Relaxed structures: P4/mmm FePd(001) on P63/mmc La(0001)

5 cells of FePd(001) on 3 of La(0001), with [110] along [11-20]; the film is strained by +2.1% and −1.8% in the plane and −0.2% along its normal. The learned potential PET-MAD placed the film on the substrate, for up to three pairs of terminations. DFT then relaxed up to 6 Å on each side of the interface, with the rest of the substrate held and the rest of the film rigid, and the same atoms of each slab alone.

The interface (20 Fe, 12 La and 20 Pd atoms), relaxed in r2SCAN+rVV10:
52
Lattice="3.7503 0 0 -1.8751 9.7435 0 0 0 38.4" pbc="T T F"
La 0.004 2.159 7.232
La 1.879 5.407 7.232
La 0.004 8.655 7.232
La 1.887 3.236 10.001
La 0.012 6.484 10.001
La -1.863 9.732 10.001
La 1.964 5.55 13.129
La 0.036 8.824 13.052
La 0.076 2.31 13.174
La 1.681 7.72 16.12
La 1.935 1.227 16.183
La 0.064 4.5 16.19
Fe 0.914 1.899 18.619
Fe 2.762 3.706 18.592
Fe 1.133 5.782 18.571
Fe -0.718 7.696 18.606
Fe 1.115 9.596 18.561
Pd 1.001 3.796 20.447
Pd -0.825 5.735 20.422
Pd -0.829 9.64 20.434
Pd 2.878 1.834 20.453
Pd 1.071 7.688 20.454
Fe 1.013 1.841 22.312
Fe 2.889 3.789 22.308
Fe 1.045 5.731 22.301
Fe -0.824 7.681 22.312
Fe 1.044 9.632 22.306
Pd 2.906 1.833 24.172
Pd 1.031 3.782 24.172
Pd -0.844 5.731 24.172
Pd 1.031 7.68 24.172
Pd -0.844 9.628 24.172
Fe 1.031 1.833 26.03
Fe 2.906 3.782 26.03
Fe 1.031 5.731 26.03
Fe -0.844 7.68 26.03
Fe 1.031 9.628 26.03
Pd 2.906 1.833 27.887
Pd 1.031 3.782 27.887
Pd -0.844 5.731 27.887
Pd 1.031 7.68 27.887
Pd -0.844 9.628 27.887
Fe 1.031 1.833 29.745
Fe 2.906 3.782 29.745
Fe 1.031 5.731 29.745
Fe -0.844 7.68 29.745
Fe 1.031 9.628 29.745
Pd 2.906 1.833 31.603
Pd 1.031 3.782 31.603
Pd -0.844 5.731 31.603
Pd 1.031 7.68 31.603
Pd -0.844 9.628 31.603

The strained slab of P4/mmm FePd(001) alone (20 Fe and 20 Pd atoms), relaxed in r2SCAN+rVV10:
40
Lattice="3.7503 0 0 -1.8751 9.7435 0 0 0 26.88" pbc="T T F"
Fe 0.231 1.112 6.946
Fe 2.106 3.061 6.946
Fe 0.231 5.01 6.946
Fe 2.106 6.958 6.946
Fe 0.231 8.907 6.946
Pd 2.106 1.112 8.781
Pd 0.231 3.061 8.781
Pd 2.106 5.01 8.781
Pd 0.231 6.958 8.781
Pd -1.644 8.907 8.781
Fe 0.231 1.112 10.652
Fe 2.106 3.061 10.652
Fe 0.231 5.01 10.652
Fe 2.106 6.958 10.652
Fe 0.231 8.907 10.652
Pd 2.106 1.112 12.511
Pd 0.231 3.061 12.511
Pd 2.106 5.01 12.511
Pd 0.231 6.958 12.511
Pd -1.644 8.907 12.511
Fe 0.231 1.112 14.369
Fe 2.106 3.061 14.369
Fe 0.231 5.01 14.369
Fe 2.106 6.958 14.369
Fe 0.231 8.907 14.369
Pd 2.106 1.112 16.227
Pd 0.231 3.061 16.227
Pd 2.106 5.01 16.227
Pd 0.231 6.958 16.227
Pd -1.644 8.907 16.227
Fe 0.231 1.112 18.084
Fe 2.106 3.061 18.084
Fe 0.231 5.01 18.084
Fe 2.106 6.958 18.084
Fe 0.231 8.907 18.084
Pd 2.106 1.112 19.942
Pd 0.231 3.061 19.942
Pd 2.106 5.01 19.942
Pd 0.231 6.958 19.942
Pd -1.644 8.907 19.942

The interface (20 Fe, 12 La and 20 Pd atoms), relaxed in r2SCAN+rVV10:
52
Lattice="3.7503 0 0 -1.8751 9.7435 0 0 0 38.4" pbc="T T F"
La 0.004 2.159 7.173
La 1.879 5.407 7.173
La 0.004 8.655 7.173
La 1.887 3.236 9.942
La 0.012 6.484 9.942
La -1.863 9.732 9.942
La 0.021 2.08 13.018
La 2 5.334 13.018
La 0.066 8.588 13.013
La 1.784 1.021 16.019
La 0.326 4.297 16.024
La 1.883 7.564 16.013
Pd 3.058 0.452 18.386
Pd 1.115 2.42 18.426
Pd 1.109 6.285 18.42
Pd -0.694 8.263 18.403
Pd -0.805 4.36 18.456
Fe 1.149 0.441 20.253
Fe 3.003 2.394 20.266
Fe 1.108 4.347 20.285
Fe -0.751 6.311 20.269
Fe 1.152 8.257 20.254
Pd 3.012 0.449 22.115
Pd 1.131 2.392 22.119
Pd -0.749 4.346 22.124
Pd 1.131 6.3 22.119
Pd -0.738 8.246 22.116
Fe 1.132 0.447 23.976
Fe 3.007 2.395 23.976
Fe 1.132 4.344 23.976
Fe -0.743 6.293 23.976
Fe 1.132 8.241 23.976
Pd 3.007 0.447 25.834
Pd 1.132 2.395 25.834
Pd -0.743 4.344 25.834
Pd 1.132 6.293 25.834
Pd -0.743 8.241 25.834
Fe 1.132 0.447 27.691
Fe 3.007 2.395 27.691
Fe 1.132 4.344 27.691
Fe -0.743 6.293 27.691
Fe 1.132 8.241 27.691
Pd 3.007 0.447 29.549
Pd 1.132 2.395 29.549
Pd -0.743 4.344 29.549
Pd 1.132 6.293 29.549
Pd -0.743 8.241 29.549
Fe 1.132 0.447 31.407
Fe 3.007 2.395 31.407
Fe 1.132 4.344 31.407
Fe -0.743 6.293 31.407
Fe 1.132 8.241 31.407

The strained slab of P4/mmm FePd(001) alone (20 Fe and 20 Pd atoms), relaxed in r2SCAN+rVV10:
40
Lattice="3.7503 0 0 -1.8751 9.7435 0 0 0 26.88" pbc="T T F"
Pd 3.032 0.348 7
Pd 1.157 2.297 7
Pd -0.718 4.246 7
Pd 1.157 6.194 7
Pd -0.718 8.143 7
Fe 1.157 0.348 8.775
Fe 3.032 2.297 8.775
Fe 1.157 4.246 8.775
Fe -0.718 6.194 8.775
Fe 1.157 8.143 8.775
Pd 3.032 0.348 10.658
Pd 1.157 2.297 10.658
Pd -0.718 4.246 10.658
Pd 1.157 6.194 10.658
Pd -0.718 8.143 10.658
Fe 1.157 0.348 12.511
Fe 3.032 2.297 12.511
Fe 1.157 4.246 12.511
Fe -0.718 6.194 12.511
Fe 1.157 8.143 12.511
Pd 3.032 0.348 14.369
Pd 1.157 2.297 14.369
Pd -0.718 4.246 14.369
Pd 1.157 6.194 14.369
Pd -0.718 8.143 14.369
Fe 1.157 0.348 16.227
Fe 3.032 2.297 16.227
Fe 1.157 4.246 16.227
Fe -0.718 6.194 16.227
Fe 1.157 8.143 16.227
Pd 3.032 0.348 18.084
Pd 1.157 2.297 18.084
Pd -0.718 4.246 18.084
Pd 1.157 6.194 18.084
Pd -0.718 8.143 18.084
Fe 1.157 0.348 19.942
Fe 3.032 2.297 19.942
Fe 1.157 4.246 19.942
Fe -0.718 6.194 19.942
Fe 1.157 8.143 19.942
